Relaxed structures: Pnma BaH2(011) on P42/mnm TiO2(110)

1 cell of BaH2(011) on 3 of TiO2(110), with [100] along [1-10]; the film is strained by +0.3% and −3.8% in the plane and +1.0% along its normal. The learned potential PET-MAD placed the film on the substrate, for up to three pairs of terminations. DFT then relaxed up to 6 Å on each side of the interface, with the rest of the substrate held and the rest of the film rigid, and the same atoms of each slab alone.

The interface (20 Ba, 40 H, 72 O and 36 Ti atoms), relaxed in r2SCAN+rVV10:
168
Lattice="0 6.4877 0 -8.8722 0 0 0 0 50.4" pbc="T T F"
O -8.862 6.484 6.871
O -5.905 6.484 6.871
O -2.947 6.484 6.871
Ti -7.375 0.003 7.933
Ti -4.418 0.003 7.933
Ti -1.461 0.003 7.933
O -7.389 2.026 7.999
O -4.431 2.026 7.999
O -1.474 2.026 7.999
O -7.388 4.46 8.005
O -4.43 4.46 8.005
O -1.473 4.46 8.005
Ti -8.869 3.245 8.326
Ti -5.911 3.245 8.326
Ti -2.954 3.245 8.326
O -5.915 0.003 9.409
O -2.957 0.003 9.409
O 0 0.003 9.409
O -5.915 3.242 10.123
O -2.957 3.242 10.123
O 0 3.242 10.123
Ti -8.861 6.487 11.261
Ti -5.903 6.487 11.261
Ti -2.946 6.487 11.261
O -7.394 1.298 11.37
O -4.436 1.298 11.37
O -1.479 1.298 11.37
O -7.394 5.187 11.37
O -4.437 5.187 11.37
O -1.48 5.187 11.37
Ti -7.394 3.243 11.482
Ti -4.437 3.243 11.482
Ti -1.479 3.243 11.482
O -5.915 3.244 12.658
O -2.957 3.244 12.658
O 0 3.244 12.658
O -5.915 0 13.362
O -2.957 0 13.362
O 0 0 13.362
Ti -7.394 0 14.632
Ti -4.436 0 14.632
Ti -1.479 0 14.632
O -7.394 1.974 14.632
O -4.436 1.974 14.632
O -1.479 1.974 14.632
Ti -5.915 3.244 14.632
Ti -2.957 3.244 14.632
Ti 0 3.244 14.632
O -7.394 4.514 14.632
O -4.436 4.514 14.632
O -1.479 4.514 14.632
O -5.915 0 15.901
O -2.957 0 15.901
O 0 0 15.901
O -5.915 3.244 16.606
O -2.957 3.244 16.606
O 0 3.244 16.606
Ti -5.915 0 17.875
Ti -2.957 0 17.875
Ti 0 0 17.875
O -7.394 1.27 17.875
O -4.436 1.27 17.875
O -1.479 1.27 17.875
Ti -7.394 3.244 17.875
Ti -4.436 3.244 17.875
Ti -1.479 3.244 17.875
O -7.394 5.218 17.875
O -4.436 5.218 17.875
O -1.479 5.218 17.875
O -5.915 3.244 19.145
O -2.957 3.244 19.145
O 0 3.244 19.145
O -5.915 0 19.849
O -2.957 0 19.849
O 0 0 19.849
Ti -7.392 0.004 21.089
Ti -4.436 0.032 21.105
Ti -1.486 0.024 21.086
O -7.395 1.969 21.098
O -4.441 1.972 21.09
O -1.477 1.967 21.11
Ti -5.911 3.244 21.126
O -7.384 4.522 21.14
O -4.445 4.523 21.143
O -1.482 4.519 21.138
Ti -8.869 3.238 21.158
Ti -2.954 3.273 21.158
O -2.964 0.025 22.373
O -5.915 0.064 22.404
O -8.866 6.483 22.383
O -8.863 3.184 23.08
O -5.91 3.167 23.094
O -2.982 3.179 23.084
Ti -5.923 0.085 24.337
O -1.513 5.167 24.327
Ti -0.017 6.309 24.295
Ti -2.951 6.448 24.321
Ti -1.44 3.139 24.443
Ti -7.334 3.248 24.395
Ti -4.404 3.314 24.426
O -7.326 5.199 24.369
O -4.476 5.224 24.402
O -1.439 1.179 24.535
O -7.467 1.212 24.556
O -4.404 1.237 24.553
O -2.917 3.249 25.608
O -0.011 3.321 25.635
O -5.934 3.195 25.65
H -0.009 5.996 26.148
H -2.934 6.262 26.099
H -5.965 0.095 26.239
Ba -8.14 1.526 27.291
Ba -4.012 1.636 27.42
H -4.147 4.091 27.787
Ba -1.863 4.77 27.881
Ba -6.405 4.717 28.071
H -1.6 0.934 28.204
H -6.158 2.219 28.528
H -8.738 3.378 29.151
H -4.498 6.229 29.326
H -7.883 0.02 29.655
H -3.36 2.783 29.887
H -1.655 5.313 30.511
H -6.106 4.112 30.611
Ba -1.351 1.397 30.795
Ba -5.765 1.52 30.904
Ba -8.336 4.658 31.795
Ba -3.897 4.744 31.798
H -3.566 0.808 31.957
H -8.013 2.087 31.958
H -1.826 3.276 32.897
H -6.241 6.128 32.895
H -0.921 0.022 33.375
H -5.344 2.872 33.371
H -8.026 4.063 34.31
H -3.598 5.342 34.31
Ba -3.268 1.408 34.468
Ba -7.702 1.496 34.471
Ba -5.827 4.744 35.486
Ba -1.395 4.658 35.482
H -5.497 0.808 35.644
H -1.071 2.087 35.646
H -3.756 3.276 36.584
H -8.172 6.128 36.582
H -2.852 0.022 37.062
H -7.274 2.872 37.058
H -1.084 4.063 37.997
H -5.528 5.342 37.998
Ba -5.199 1.408 38.155
Ba -0.761 1.496 38.158
Ba -3.32 4.613 39.182
Ba -7.748 4.781 39.185
H -7.439 0.878 39.328
H -3.003 2.028 39.322
H -5.666 3.323 40.256
H -1.233 6.066 40.255
H -0.385 2.959 40.726
H -4.828 6.43 40.727
H -3.002 3.918 41.736
H -7.438 5.476 41.738
Ba -2.753 1.375 41.838
Ba -7.188 1.532 41.844
Ba -5.215 4.626 42.878
Ba -0.781 4.769 42.879
H -0.514 0.818 43.02
H -4.943 2.087 43.02
H -7.506 3.526 43.643
H -3.069 5.867 43.636

The strained slab of Pnma BaH2(011) alone (20 Ba and 40 H atoms), relaxed in r2SCAN+rVV10:
60
Lattice="0 6.4877 0 -8.8722 0 0 0 0 30.72" pbc="T T F"
H -6.07 0.254 6.733
H -1.633 2.592 6.731
H -4.188 4.051 7.307
H -8.624 5.281 7.308
Ba -8.36 1.353 7.49
Ba -3.924 1.493 7.489
Ba -1.94 4.582 8.507
Ba -6.375 4.751 8.507
H -1.72 0.659 8.608
H -6.156 2.186 8.61
H -8.761 3.148 9.633
H -4.323 6.186 9.632
H -7.936 0.034 10.064
H -3.499 2.809 10.063
H -6.143 4.101 11.014
H -1.707 5.231 11.012
Ba -1.418 1.337 11.157
Ba -5.85 1.505 11.16
Ba -8.396 4.624 12.189
Ba -3.956 4.71 12.192
H -3.626 0.774 12.351
H -8.072 2.054 12.352
H -1.885 3.242 13.291
H -6.301 6.094 13.288
H -5.403 2.838 13.765
H -0.981 6.476 13.769
H -8.086 4.029 14.704
H -3.657 5.308 14.704
Ba -3.328 1.374 14.862
Ba -7.762 1.462 14.865
Ba -1.454 4.624 15.876
Ba -5.886 4.71 15.88
H -5.556 0.774 16.038
H -1.13 2.054 16.039
H -3.816 3.242 16.978
H -8.231 6.094 16.976
H -7.333 2.838 17.452
H -2.911 6.476 17.456
H -1.144 4.029 18.391
H -5.588 5.308 18.392
Ba -5.258 1.374 18.549
Ba -0.82 1.462 18.552
Ba -3.379 4.58 19.576
Ba -7.808 4.747 19.579
H -7.498 0.844 19.722
H -3.062 1.994 19.716
H -1.292 6.032 20.649
H -5.725 3.289 20.65
H -0.445 2.925 21.119
H -4.888 6.396 21.121
H -3.062 3.884 22.13
H -7.497 5.442 22.132
Ba -2.813 1.341 22.232
Ba -7.247 1.498 22.238
Ba -5.274 4.592 23.272
Ba -0.84 4.736 23.273
H -0.574 0.784 23.413
H -5.003 2.053 23.414
H -7.566 3.492 24.037
H -3.128 5.833 24.03
